Relaxed structures from a DFT study of the coincidence interface of tetragonal WSi2(110) with Si-terminated 3C-SiC(111)

They can include metastable forms and reference structures, such as a clean host or a free molecule. Learned potentials proposed many of the starting structures, and made any amorphous part.

A slab (C36Si66W15), relaxed in r2SCAN with the first 18 atoms held:
117
Lattice="9.0288 0 0 4.4595 7.8506 0 0 0 29.9427" pbc="T T F"
Si 0 0 23.314
Si 3.01 0 23.314
Si 6.019 0 23.314
Si 1.486 2.617 23.314
Si 4.496 2.617 23.314
Si 7.506 2.617 23.314
Si 2.973 5.234 23.314
Si 5.983 5.234 23.314
Si 8.992 5.234 23.314
C 1.499 0.872 23.943
C 4.508 0.872 23.943
C 7.518 0.872 23.943
C 2.985 3.489 23.943
C 5.995 3.489 23.943
C 9.004 3.489 23.943
C 4.472 6.106 23.943
C 7.481 6.106 23.943
C 10.491 6.106 23.943
Si 7.642 0.102 6.526
Si 0.79 1.368 6.529
Si 5.361 4.032 6.537
Si 9.886 4.032 6.544
Si 7.53 5.298 6.536
Si 3.131 0.102 6.57
Si 5.305 1.365 6.568
Si 3.021 5.294 6.565
W 3.079 2.691 6.696
W 7.588 2.701 6.705
W 5.302 6.625 6.716
W 9.816 6.626 6.704
W 8.729 0.734 8.834
Si 1.957 2.047 8.842
Si 4.193 3.35 8.822
Si 8.719 3.358 8.829
Si 8.697 5.967 8.843
Si 10.934 7.268 8.831
W 4.218 0.722 8.894
Si 6.465 2.051 8.854
W 6.438 4.664 8.858
W 10.955 4.666 8.872
Si 4.171 5.961 8.869
Si 6.413 7.27 8.856
Si 7.605 0.071 11.057
Si 0.827 1.445 11.117
W 3.059 2.668 11.06
W 7.593 2.695 11.052
Si 5.263 4 11.143
Si 9.851 4.008 11.142
Si 7.595 5.269 11.147
W 5.255 6.612 11.12
Si 3.102 0.067 11.165
Si 5.327 1.432 11.17
Si 3.011 5.246 11.235
W 9.814 6.63 11.156
W 8.793 0.653 13.196
W 6.394 4.696 13.234
Si 2.02 1.995 13.312
Si 10.974 7.508 13.301
Si 6.695 2.125 13.351
Si 4.131 5.866 13.42
Si 8.604 5.981 13.354
Si 6.425 7.254 13.372
W 4.246 0.751 13.46
Si 4.47 2.513 15.628
Si 1.473 2.578 15.633
Si 8.951 5.25 15.65
Si 9.005 0.033 15.676
Si 7.425 2.587 15.671
Si 3.022 5.234 15.664
Si 5.98 5.219 15.685
Si 10.437 7.816 15.747
Si 3 0.014 15.765
C 2.983 3.474 16.241
C 8.969 3.472 16.205
C 5.931 3.452 16.349
C 10.495 6.057 16.294
C 4.503 0.838 16.445
C 1.485 0.879 16.376
C 7.465 0.86 16.372
C 4.481 6.127 16.351
C 7.472 6.106 16.373
Si 1.483 0.867 18.246
Si 2.979 3.478 18.19
Si 5.957 3.468 18.233
Si 8.977 3.473 18.174
Si 4.462 6.107 18.234
Si 7.467 6.098 18.246
Si 10.483 6.082 18.221
Si 4.499 0.854 18.305
Si 7.483 0.861 18.253
C 8.996 1.743 18.849
C 7.477 4.343 18.839
C 10.486 4.335 18.82
C 2.985 1.747 18.87
C 5.992 1.74 18.907
C 4.461 4.359 18.856
C 5.962 6.976 18.877
C 8.979 6.952 18.884
C 11.974 6.965 18.867
Si 10.49 4.347 20.744
Si 2.986 1.745 20.771
Si 5.996 1.74 20.789
Si 9.003 1.742 20.757
Si 7.483 4.349 20.752
Si 4.468 4.356 20.759
Si 5.96 6.972 20.769
Si 8.975 6.962 20.778
Si 11.977 6.968 20.766
C 4.486 2.617 21.39
C 7.501 2.615 21.387
C 10.504 2.612 21.378
C 5.976 5.226 21.375
C 8.986 5.218 21.377
C 11.987 5.225 21.375
C 7.465 7.848 21.381
C 10.473 7.844 21.392
C 13.479 7.849 21.379

A slab (C36Si70W17), relaxed in r2SCAN with the first 18 atoms held:
123
Lattice="9.0288 0 0 4.4595 7.8506 0 0 0 29.9427" pbc="T T F"
Si 0 0 23.314
Si 3.01 0 23.314
Si 6.019 0 23.314
Si 1.486 2.617 23.314
Si 4.496 2.617 23.314
Si 7.506 2.617 23.314
Si 2.973 5.234 23.314
Si 5.983 5.234 23.314
Si 8.992 5.234 23.314
C 2.997 1.745 23.943
C 6.007 1.745 23.943
C 9.017 1.745 23.943
C 4.484 4.361 23.943
C 7.493 4.361 23.943
C 10.503 4.361 23.943
C 5.97 6.978 23.943
C 8.98 6.978 23.943
C 11.99 6.978 23.943
Si 2.14 1.103 5.331
Si 6.648 1.101 5.326
Si 4.311 2.369 5.328
Si 8.821 2.36 5.322
Si 4.369 5.023 5.341
Si 8.882 5.032 5.344
Si 6.538 6.292 5.338
Si 11.05 6.291 5.343
W 6.594 3.697 5.495
W 11.116 3.705 5.486
W 8.823 7.621 5.493
W 13.34 7.617 5.5
Si 0.967 0.423 7.64
Si 5.486 0.422 7.623
W 7.739 1.741 7.65
Si 5.473 3.047 7.632
Si 9.988 3.047 7.583
Si 3.203 4.346 7.645
Si 7.716 4.346 7.63
Si 7.708 6.969 7.623
Si 12.212 6.966 7.623
W 3.232 1.728 7.652
W 5.451 5.653 7.664
W 9.961 5.668 7.684
W 11.118 3.697 9.835
Si 2.121 1.104 9.876
Si 6.651 1.108 9.904
Si 4.371 2.374 9.935
Si 8.885 2.416 9.871
W 6.578 3.699 9.909
Si 6.542 6.301 9.882
W 8.833 7.618 9.916
W 13.357 7.646 9.871
Si 8.843 4.958 9.983
Si 4.299 5.053 9.985
Si 11.098 6.278 9.976
Si 5.997 0.019 11.981
Si 1.035 0.557 12.014
Si 7.58 6.889 12.023
W 3.356 1.614 12.126
W 7.799 1.896 12.137
Si 3.112 4.111 12.053
W 5.361 5.702 12.215
Si 5.409 3.204 12.262
Si 7.554 4.413 12.28
W 9.796 5.525 12.264
Si 10.21 2.857 13.116
Si 11.982 5.785 13.534
Si 13.003 7.795 13.599
Si 8.767 7.636 13.815
W 5.994 1.565 13.964
Si 5.962 5.292 15.45
Si 10.51 2.629 15.613
Si 9.056 5.289 15.613
Si 4.507 2.647 15.655
Si 7.536 2.646 15.674
Si 9.036 0.026 15.809
Si 3.004 5.257 15.761
Si 7.527 7.826 15.77
Si 10.495 7.814 15.892
C 7.502 4.42 16.156
C 3 1.76 16.278
C 6.025 1.759 16.347
C 9.026 1.787 16.342
C 4.53 4.384 16.279
C 10.515 4.368 16.295
C 5.989 6.975 16.312
C 9.01 6.944 16.477
C 12.012 6.977 16.465
Si 3.005 1.758 18.2
Si 6.021 1.75 18.246
Si 9.028 1.769 18.234
Si 4.515 4.374 18.191
Si 7.505 4.389 18.157
Si 10.514 4.373 18.216
Si 5.986 6.976 18.22
Si 9.002 6.964 18.318
Si 12.004 6.981 18.316
C 1.508 0.879 18.841
C 3.004 3.501 18.826
C 6.018 3.502 18.821
C 9.003 3.514 18.833
C 4.513 0.884 18.861
C 7.53 0.89 18.882
C 4.496 6.102 18.875
C 7.48 6.1 18.871
C 10.509 6.093 18.917
Si 2.998 3.496 20.745
Si 6.01 3.499 20.748
Si 1.508 0.879 20.752
Si 4.514 0.884 20.768
Si 7.528 0.885 20.778
Si 9.008 3.503 20.751
Si 4.489 6.106 20.773
Si 7.484 6.104 20.771
Si 10.503 6.102 20.797
C 0.008 0.003 21.379
C 3.013 0.002 21.375
C 6.023 0.006 21.384
C 1.491 2.625 21.36
C 4.505 2.627 21.368
C 7.512 2.628 21.378
C 2.987 5.231 21.389
C 5.989 5.231 21.387
C 8.993 5.236 21.39

A slab (C36Si68W16), relaxed in r2SCAN with the first 18 atoms held:
120
Lattice="9.0288 0 0 4.4595 7.8506 0 0 0 29.9427" pbc="T T F"
Si 3.008 0.002 23.314
Si 6.018 0.002 23.314
Si 9.027 0.002 23.314
Si 4.495 2.619 23.314
Si 7.504 2.619 23.314
Si 10.514 2.619 23.314
Si 5.981 5.236 23.314
Si 8.991 5.236 23.314
Si 12 5.236 23.314
C 2.996 1.747 23.943
C 6.006 1.747 23.943
C 9.015 1.747 23.943
C 4.482 4.364 23.943
C 7.492 4.364 23.943
C 10.502 4.364 23.943
C 5.969 6.981 23.943
C 8.979 6.981 23.943
C 11.988 6.981 23.943
Si 2.682 0.687 6.387
Si 7.194 0.687 6.382
Si 4.848 1.949 6.388
Si 9.363 1.949 6.381
Si 4.907 4.611 6.368
Si 9.425 4.614 6.387
Si 7.082 5.877 6.369
Si 11.592 5.874 6.388
W 2.619 3.279 6.547
W 7.138 3.279 6.542
W 4.85 7.208 6.542
W 9.37 7.208 6.549
Si 1.514 0.009 8.681
Si 6.028 0.008 8.693
W 3.764 1.319 8.713
W 8.278 1.318 8.704
Si 1.499 2.627 8.685
Si 6.014 2.627 8.68
Si 3.735 3.929 8.68
Si 8.259 3.934 8.681
W 5.994 5.243 8.683
W 10.509 5.243 8.713
Si 3.729 6.553 8.68
Si 8.252 6.558 8.678
W 7.137 3.277 10.916
Si 4.847 4.576 10.919
Si 7.138 5.909 10.928
W 4.848 7.209 10.916
Si 2.64 0.67 10.988
Si 7.159 0.667 11.022
Si 4.888 1.966 10.997
Si 9.403 1.973 11.015
W 2.608 3.273 10.955
Si 9.389 4.586 10.988
Si 11.627 5.901 10.997
W 9.377 7.213 10.958
W 5.994 5.243 13.024
Si 1.517 -0.001 13.202
W 3.769 1.316 13.213
W 8.278 1.318 13.184
Si 6.022 2.663 13.234
Si 3.733 3.928 13.214
Si 8.251 3.941 13.202
W 10.509 5.249 13.213
Si 3.764 6.542 13.234
Si 8.224 6.542 13.229
Si 6.038 0.014 13.417
Si 1.501 2.629 13.48
Si 9.016 0.055 15.648
Si 7.545 2.583 15.648
Si 6.002 5.248 15.55
Si 3.088 0.085 15.67
Si 4.463 2.557 15.653
Si 11.931 5.239 15.653
Si 9.102 5.265 15.67
Si 6.04 0.015 15.752
Si 1.509 2.633 15.833
C 4.476 4.36 16.226
C 7.538 4.372 16.236
C 5.998 7.016 16.236
C 6.019 1.766 16.338
C 12.011 6.983 16.338
C 9.027 1.754 16.409
C 9.003 6.995 16.368
C 3.002 1.762 16.458
C 10.518 4.362 16.458
Si 6.02 1.762 18.226
Si 4.489 4.368 18.165
Si 7.521 4.372 18.17
Si 5.99 7.001 18.17
Si 8.997 6.991 18.242
Si 12.008 6.986 18.226
Si 3.013 1.758 18.303
Si 9.026 1.753 18.281
Si 10.519 4.373 18.303
C 6.007 3.511 18.824
C 4.494 6.111 18.824
C 7.487 6.112 18.834
C 1.506 0.87 18.892
C 4.53 0.881 18.892
C 7.519 0.876 18.879
C 3.011 3.507 18.901
C 9.003 3.501 18.892
C 10.506 6.125 18.892
Si 6.004 3.505 20.738
Si 4.488 6.111 20.738
Si 7.486 6.112 20.742
Si 1.506 0.873 20.775
Si 4.523 0.88 20.776
Si 7.523 0.878 20.77
Si 3.003 3.503 20.781
Si 9.006 3.5 20.775
Si 10.502 6.12 20.776
C 3.017 0.001 21.385
C 6.026 0.007 21.401
C 1.492 2.623 21.389
C 4.511 2.626 21.388
C 7.503 2.624 21.384
C 2.985 5.247 21.388
C 5.989 5.24 21.376
C 8.994 5.245 21.385
C 4.462 7.85 21.384

A periodic cell (C36Si84W24), relaxed in r2SCAN with the first 30 atoms held:
144
Lattice="9.0288 0 0 4.4595 7.8506 0 -0.4558 -0.2653 24.1476" pbc="T T T"
Si 9.368 1.948 0.839
Si 4.83 4.562 0.913
Si 4.816 1.901 1.187
W 7.088 3.23 1.228
Si 11.538 5.864 1.187
W 4.787 7.183 1.228
Si 2.564 0.604 1.285
Si 7.127 0.643 1.331
W 2.569 3.246 1.263
Si 9.298 4.546 1.285
Si 7.072 5.866 1.29
W 9.318 7.174 1.402
Si -0.055 -0.036 22.568
Si 1.467 2.605 22.625
Si 4.468 2.589 22.618
Si 7.448 2.585 22.568
Si 2.936 5.221 22.618
Si 5.922 5.197 22.618
Si 2.953 -0.04 22.745
Si 5.972 -0.029 22.734
Si 8.93 5.203 22.745
C 8.975 1.719 23.114
C 4.418 4.322 23.179
C 5.986 1.76 23.315
C 7.391 4.273 23.309
C 5.844 6.931 23.309
C 8.92 6.942 23.322
C 11.993 6.951 23.315
C 2.96 1.753 23.368
C 10.493 4.323 23.368
Si 1.453 2.596 3.437
Si 3.677 3.891 3.435
Si 1.432 -0.021 3.489
W 3.709 1.279 3.543
Si 5.958 2.608 3.469
Si 8.196 3.871 3.489
W 5.933 5.204 3.526
W 10.451 5.208 3.543
Si 3.688 6.507 3.469
Si 5.981 -0.023 3.552
W 8.225 1.283 3.551
Si 8.182 6.513 3.554
Si 2.588 0.632 5.772
Si 7.114 0.636 5.774
Si 4.826 1.932 5.774
Si 9.343 1.934 5.782
W 2.564 3.243 5.779
W 7.078 3.243 5.784
Si 4.814 4.552 5.761
Si 9.335 4.553 5.772
Si 7.046 5.852 5.767
Si 11.57 5.857 5.774
W 4.794 7.167 5.784
W 9.31 7.169 5.806
W 3.705 1.283 8.044
W 8.222 1.281 8.042
Si 5.958 2.59 8.05
Si 3.674 3.889 8.046
W 5.935 5.205 8.026
W 10.453 5.203 8.044
Si 3.673 6.517 8.05
Si 1.455 -0.029 8.05
Si 5.973 -0.028 8.07
Si 1.444 2.591 8.057
Si 8.2 3.894 8.05
Si 8.195 6.52 8.055
Si 2.588 0.633 10.347
W 2.551 3.236 10.309
W 7.08 3.238 10.27
Si 4.794 4.541 10.28
Si 9.336 4.553 10.347
Si 7.075 5.868 10.29
W 4.79 7.172 10.27
W 9.319 7.175 10.309
Si 7.107 0.632 10.381
Si 4.826 1.927 10.356
Si 9.343 1.933 10.376
Si 11.565 5.86 10.356
W 5.938 5.207 12.385
W 8.221 1.28 12.546
Si 1.459 -0.04 12.56
W 3.712 1.278 12.574
Si 5.967 2.627 12.588
Si 3.676 3.89 12.572
Si 8.192 3.903 12.56
W 10.452 5.212 12.574
Si 3.709 6.506 12.588
Si 8.169 6.505 12.589
Si 5.979 -0.025 12.771
Si 1.444 2.591 12.836
Si 5.947 5.212 14.907
Si -0.071 0.023 15.011
Si 3.033 0.05 15.031
Si 4.404 2.515 15.006
Si 7.492 2.541 15.011
Si 2.84 5.202 15.006
Si 9.048 5.227 15.031
Si 5.982 -0.023 15.11
Si 1.456 2.598 15.2
C 4.417 4.322 15.572
C 7.482 4.335 15.597
C 5.942 6.98 15.597
C 5.96 1.728 15.696
C 11.952 6.944 15.696
C 8.945 6.957 15.731
C 2.949 1.725 15.823
C 8.974 1.719 15.778
C 10.463 4.327 15.823
Si 4.432 4.33 17.503
Si 7.468 4.338 17.532
Si 5.938 6.966 17.532
Si 5.959 1.721 17.582
Si 8.972 1.718 17.644
Si 11.946 6.946 17.582
Si 8.94 6.954 17.606
Si 2.961 1.72 17.664
Si 10.465 4.34 17.664
C 7.457 0.836 18.229
C 5.946 3.476 18.17
C 4.437 6.069 18.17
C 7.435 6.078 18.215
C 1.456 0.835 18.255
C 4.473 0.837 18.271
C 2.961 3.474 18.252
C 8.951 3.469 18.255
C 10.443 6.091 18.271
Si 1.456 0.839 20.127
Si 7.458 0.836 20.106
Si 2.955 3.47 20.115
Si 5.946 3.467 20.068
Si 8.956 3.467 20.127
Si 4.429 6.073 20.068
Si 7.437 6.079 20.129
Si 4.465 0.828 20.156
Si 10.432 6.089 20.156
C -0.056 -0.041 20.703
C 1.456 2.598 20.745
C 4.455 2.578 20.745
C 7.443 2.587 20.703
C 2.92 5.215 20.745
C 5.932 5.203 20.731
C 2.947 -0.029 20.815
C 5.978 -0.025 20.822
C 8.937 5.192 20.815

A slab (C36Si84W24), relaxed in r2SCAN with the first 30 atoms held:
144
Lattice="9.0288 0 0 4.4595 7.8506 0 0 0 35.0781" pbc="T T F"
Si 4.469 2.589 14.212
Si 7.448 2.584 14.162
Si 10.497 2.604 14.219
Si 5.922 5.196 14.211
Si 11.965 5.221 14.212
Si 13.434 7.813 14.162
Si 8.931 5.202 14.338
Si 7.413 7.81 14.338
Si 10.432 7.821 14.327
C 8.976 1.719 14.707
C 4.418 4.321 14.772
C 5.986 1.759 14.909
C 7.392 4.272 14.902
C 5.844 6.931 14.902
C 8.92 6.941 14.915
C 11.994 6.95 14.909
C 2.961 1.752 14.961
C 10.493 4.323 14.961
Si 8.913 1.682 16.58
Si 4.374 4.296 16.653
Si 4.36 1.635 16.928
Si 11.083 5.598 16.928
Si 2.108 0.338 17.026
W 2.113 2.98 17.004
W 6.633 2.964 16.968
Si 8.843 4.28 17.026
Si 6.616 5.6 17.031
W 4.332 6.917 16.968
Si 6.671 0.377 17.072
W 8.863 6.908 17.143
Si 3.023 0.044 6.521
Si 8.953 0.03 6.508
Si 4.428 2.512 6.505
Si 7.496 2.533 6.508
Si 9.039 5.221 6.521
Si 11.878 5.223 6.505
Si 5.95 5.213 6.926
Si 10.442 7.827 6.998
Si 10.48 2.594 7.093
C 4.413 4.318 7.109
C 7.486 4.325 7.148
C 5.937 6.987 7.148
C 5.966 1.726 7.255
C 8.973 1.717 7.333
C 8.932 6.948 7.269
C 11.955 6.948 7.255
C 2.961 1.72 7.353
C 10.466 4.338 7.353
Si 4.434 4.33 9.099
Si 7.461 4.336 9.129
Si 5.934 6.959 9.129
Si 2.961 1.717 9.235
Si 5.959 1.718 9.182
Si 8.973 1.717 9.224
Si 10.463 4.341 9.235
Si 8.933 6.949 9.196
Si 11.945 6.947 9.182
C 1.457 0.83 9.827
C 4.467 0.834 9.843
C 7.462 0.838 9.809
C 2.96 3.473 9.819
C 5.944 3.468 9.752
C 8.949 3.471 9.827
C 4.43 6.069 9.752
C 7.434 6.076 9.797
C 10.44 6.086 9.843
Si 1.457 0.836 11.717
Si 4.46 0.827 11.75
Si 7.461 0.837 11.701
Si 2.954 3.469 11.704
Si 5.944 3.46 11.668
Si 8.954 3.467 11.717
Si 4.423 6.073 11.668
Si 7.44 6.08 11.729
Si 10.43 6.083 11.75
C 4.452 2.577 12.325
C 7.444 2.586 12.284
C 10.482 2.595 12.315
C 5.931 5.201 12.306
C 11.947 5.212 12.325
C 13.433 7.809 12.284
C 8.936 5.19 12.397
C 7.405 7.82 12.397
C 10.436 7.824 12.394
Si 5.503 2.343 19.21
Si 10.028 2.331 19.179
Si 3.223 3.625 19.175
Si 7.742 3.605 19.231
Si 12.263 6.241 19.21
Si 5.437 7.565 19.231
W 3.255 1.014 19.284
W 7.77 1.017 19.293
W 5.48 4.939 19.27
W 9.997 4.943 19.284
Si 7.728 6.247 19.294
Si 9.985 7.561 19.292
Si 2.136 0.367 21.51
Si 6.661 0.371 21.51
Si 4.373 1.669 21.513
Si 8.892 1.67 21.519
W 2.113 2.98 21.526
W 6.625 2.98 21.531
Si 4.364 4.289 21.506
Si 8.882 4.29 21.51
Si 6.592 5.586 21.511
Si 11.118 5.591 21.513
W 4.342 6.902 21.531
W 8.856 6.904 21.55
W 3.256 1.018 23.789
W 7.772 1.018 23.79
Si 5.507 2.327 23.79
Si 10.024 2.329 23.79
Si 3.234 3.632 23.787
Si 7.749 3.632 23.789
W 5.484 4.941 23.79
W 10.001 4.942 23.789
Si 7.733 6.251 23.796
Si 12.251 6.252 23.79
Si 5.465 7.558 23.789
Si 9.982 7.559 23.796
W 2.115 2.98 26.037
W 6.629 2.98 26.037
W 4.344 6.906 26.037
W 8.859 6.906 26.038
Si 2.14 0.368 26.081
Si 6.656 0.368 26.083
Si 4.374 1.668 26.081
Si 8.889 1.668 26.081
Si 4.369 4.293 26.081
Si 8.884 4.293 26.081
Si 6.602 5.592 26.082
Si 11.118 5.593 26.081
W 3.257 1.018 28.216
W 7.772 1.018 28.217
W 5.487 4.943 28.216
W 10.002 4.943 28.216
Si 5.543 2.349 28.369
Si 10.058 2.348 28.369
Si 3.201 3.613 28.369
Si 7.715 3.612 28.369
Si 7.773 6.274 28.369
Si 12.288 6.273 28.369
Si 5.43 7.538 28.369
Si 9.945 7.538 28.37

A slab (C36Si84W24, net moment 2.8 μB), relaxed in r2SCAN with the first 30 atoms held:
144
Lattice="9.0288 0 0 4.4595 7.8506 0 0 0 35.0781" pbc="T T F"
Si 4.469 2.589 14.212
Si 7.448 2.585 14.162
Si 10.496 2.604 14.219
Si 5.922 5.197 14.211
Si 11.965 5.221 14.212
Si 13.433 7.814 14.162
Si 8.931 5.202 14.338
Si 7.413 7.81 14.338
Si 10.432 7.822 14.327
C 8.975 1.719 14.707
C 4.418 4.321 14.772
C 5.986 1.759 14.909
C 7.391 4.272 14.902
C 5.844 6.931 14.902
C 8.92 6.942 14.915
C 11.994 6.95 14.909
C 2.96 1.752 14.961
C 10.493 4.323 14.961
Si 8.912 1.682 16.58
Si 4.374 4.296 16.653
Si 4.36 1.635 16.928
Si 11.082 5.598 16.928
Si 2.108 0.339 17.026
W 2.113 2.98 17.004
W 6.633 2.964 16.968
Si 8.843 4.28 17.026
Si 6.616 5.601 17.031
W 4.332 6.918 16.968
Si 6.671 0.378 17.072
W 8.863 6.908 17.143
Si 4.46 2.591 6.65
Si 7.471 2.596 6.672
Si 10.482 2.596 6.664
Si 5.955 5.216 6.653
Si 8.957 5.215 6.666
Si 11.963 5.212 6.65
Si 7.437 7.827 6.666
Si 10.439 7.826 6.655
Si 13.455 7.828 6.672
C 2.961 1.719 7.287
C 5.965 1.718 7.281
C 8.979 1.721 7.289
C 4.446 4.338 7.259
C 7.456 4.34 7.292
C 10.465 4.34 7.287
C 5.935 6.954 7.292
C 8.941 6.954 7.297
C 11.947 6.952 7.281
Si 2.961 1.717 9.186
Si 5.96 1.715 9.181
Si 8.976 1.719 9.188
Si 4.443 4.336 9.158
Si 7.455 4.34 9.19
Si 10.463 4.341 9.186
Si 11.942 6.949 9.181
Si 5.934 6.953 9.19
Si 8.938 6.952 9.194
C 1.459 0.847 9.818
C 4.463 0.838 9.836
C 7.467 0.841 9.804
C 2.947 3.465 9.803
C 5.944 3.463 9.798
C 8.964 3.465 9.818
C 4.425 6.072 9.798
C 7.441 6.081 9.84
C 10.44 6.081 9.836
Si 1.458 0.847 11.71
Si 4.459 0.829 11.74
Si 7.463 0.839 11.693
Si 2.946 3.465 11.692
Si 5.945 3.46 11.684
Si 8.964 3.464 11.71
Si 4.424 6.075 11.684
Si 7.442 6.081 11.744
Si 10.431 6.082 11.74
C 4.447 2.577 12.329
C 7.45 2.586 12.29
C 10.484 2.597 12.328
C 5.932 5.203 12.327
C 11.944 5.209 12.329
C 13.436 7.815 12.29
C 8.94 5.188 12.402
C 7.405 7.826 12.402
C 10.436 7.824 12.394
Si 5.502 2.343 19.21
Si 10.027 2.331 19.178
Si 3.221 3.625 19.175
Si 7.74 3.605 19.23
Si 12.262 6.241 19.21
Si 5.436 7.564 19.23
W 3.253 1.014 19.285
W 7.768 1.016 19.294
W 5.478 4.938 19.27
W 9.995 4.942 19.285
Si 7.726 6.247 19.294
Si 9.983 7.561 19.292
Si 2.133 0.366 21.51
Si 6.658 0.37 21.51
Si 4.37 1.668 21.513
Si 8.889 1.669 21.519
W 2.11 2.978 21.526
W 6.622 2.979 21.531
Si 4.36 4.288 21.506
Si 8.879 4.288 21.51
Si 6.589 5.585 21.511
Si 11.115 5.59 21.513
W 4.339 6.901 21.531
W 8.853 6.903 21.55
W 3.251 1.016 23.789
W 7.768 1.016 23.79
Si 5.502 2.325 23.79
Si 10.019 2.326 23.79
Si 3.23 3.63 23.787
Si 7.745 3.63 23.789
W 5.479 4.939 23.79
W 9.996 4.94 23.789
Si 7.729 6.248 23.797
Si 12.247 6.25 23.79
Si 5.46 7.556 23.789
Si 9.978 7.557 23.797
W 2.11 2.978 26.038
W 6.624 2.978 26.038
W 4.339 6.903 26.038
W 8.853 6.903 26.038
Si 2.135 0.365 26.082
Si 6.65 0.366 26.084
Si 4.368 1.665 26.081
Si 8.884 1.666 26.082
Si 4.364 4.29 26.081
Si 8.879 4.29 26.082
Si 6.597 5.59 26.083
Si 11.113 5.59 26.081
W 3.252 1.015 28.217
W 7.767 1.015 28.217
W 5.481 4.94 28.217
W 9.996 4.94 28.217
Si 5.538 2.346 28.37
Si 10.052 2.346 28.369
Si 3.195 3.61 28.37
Si 7.71 3.61 28.37
Si 7.767 6.271 28.37
Si 12.282 6.271 28.37
Si 5.425 7.535 28.37
Si 9.939 7.535 28.37

A slab (C36Si84W24), relaxed in r2SCAN with the first 30 atoms held:
144
Lattice="9.0288 0 0 4.4595 7.8506 0 0 0 35.1447" pbc="T T F"
Si 4.468 2.589 16.734
Si 7.448 2.585 16.684
Si 10.496 2.605 16.741
Si 5.922 5.197 16.734
Si 11.965 5.221 16.734
Si 13.433 7.814 16.684
Si 8.93 5.203 16.861
Si 7.413 7.81 16.861
Si 10.431 7.822 16.85
C 8.975 1.719 17.23
C 4.418 4.322 17.295
C 5.986 1.76 17.431
C 7.391 4.273 17.425
C 5.844 6.931 17.425
C 8.92 6.942 17.438
C 11.993 6.951 17.431
C 2.96 1.753 17.484
C 10.493 4.323 17.484
Si 8.912 1.683 19.103
Si 4.374 4.296 19.176
Si 2.108 0.339 19.549
Si 4.36 1.635 19.45
W 2.113 2.98 19.526
W 6.633 2.965 19.491
Si 8.842 4.28 19.549
Si 11.082 5.598 19.45
W 4.332 6.918 19.491
Si 6.671 0.378 19.595
Si 6.616 5.601 19.554
W 8.863 6.909 19.666
Si 3.873 6.171 6.296
Si 7.311 3.123 6.481
W 8.931 5.12 6.524
W 6.187 5.34 6.517
Si 10.423 7.044 6.545
Si 4.699 3.321 6.635
Si 7.786 7.356 6.621
Si 9.703 2.678 6.71
Si 1.005 0.028 6.79
Si 11.366 4.512 6.95
W 7.713 0.775 6.978
W 2.893 1.835 7.415
Si 5.972 5.221 9.015
Si 8.944 5.192 9.033
Si 7.486 2.499 9.142
Si 10.542 7.846 9.108
Si 8.925 0.028 9.197
Si 4.516 2.638 9.218
Si 11.938 5.173 9.221
Si 7.448 7.799 9.199
Si 10.427 2.623 9.316
C 8.985 6.952 9.749
C 2.973 1.732 9.767
C 5.961 1.708 9.835
C 7.454 4.299 9.755
C 4.466 4.366 9.8
C 5.917 6.963 9.781
C 8.981 1.723 9.932
C 10.425 4.35 9.884
C 11.95 6.905 9.862
Si 2.96 1.725 11.714
Si 5.958 1.717 11.715
Si 4.454 4.347 11.679
Si 7.455 4.326 11.656
Si 10.441 4.346 11.741
Si 8.95 6.949 11.666
Si 11.941 6.933 11.735
Si 5.93 6.952 11.679
Si 8.972 1.729 11.777
C 1.469 0.844 12.347
C 4.456 0.833 12.344
C 2.948 3.47 12.325
C 5.948 3.465 12.325
C 4.435 6.076 12.338
C 7.445 6.077 12.317
C 7.459 0.833 12.352
C 8.949 3.473 12.38
C 10.431 6.085 12.381
Si 1.465 0.845 14.236
Si 7.458 0.837 14.227
Si 2.948 3.465 14.214
Si 5.949 3.462 14.202
Si 8.956 3.47 14.247
Si 4.43 6.077 14.21
Si 7.444 6.079 14.24
Si 4.456 0.827 14.255
Si 10.424 6.085 14.269
C 7.446 2.585 14.825
C 13.438 7.817 14.819
C 4.448 2.576 14.853
C 10.485 2.599 14.857
C 5.938 5.204 14.851
C 8.936 5.191 14.935
C 11.945 5.211 14.855
C 7.407 7.821 14.924
C 10.432 7.826 14.926
Si 5.501 2.342 21.731
Si 10.025 2.331 21.701
Si 3.223 3.626 21.698
Si 12.261 6.241 21.731
W 3.253 1.015 21.809
W 7.77 1.017 21.816
Si 7.741 3.606 21.752
W 5.477 4.938 21.793
W 9.996 4.943 21.809
Si 7.724 6.246 21.815
Si 5.437 7.565 21.752
Si 9.985 7.562 21.814
Si 2.129 0.363 24.033
Si 6.654 0.368 24.033
Si 4.375 1.67 24.035
Si 8.894 1.672 24.041
W 2.11 2.978 24.038
W 6.622 2.979 24.045
Si 4.356 4.286 24.028
Si 8.874 4.287 24.033
Si 6.593 5.588 24.034
Si 11.12 5.593 24.035
W 4.339 6.902 24.045
W 8.853 6.903 24.065
W 3.252 1.016 26.288
W 7.768 1.017 26.29
Si 5.506 2.328 26.326
Si 10.023 2.329 26.326
Si 3.226 3.628 26.323
Si 7.742 3.629 26.325
W 5.479 4.939 26.289
W 9.997 4.94 26.288
Si 7.733 6.251 26.333
Si 12.251 6.252 26.326
Si 5.457 7.554 26.325
Si 9.975 7.556 26.333
W 2.11 2.979 28.463
W 6.624 2.978 28.461
W 4.34 6.904 28.461
W 8.854 6.903 28.464
Si 2.166 0.384 28.617
Si 6.683 0.385 28.619
Si 4.338 1.648 28.617
Si 8.854 1.648 28.618
Si 4.395 4.308 28.618
Si 8.91 4.308 28.617
Si 6.566 5.572 28.618
Si 11.082 5.573 28.617
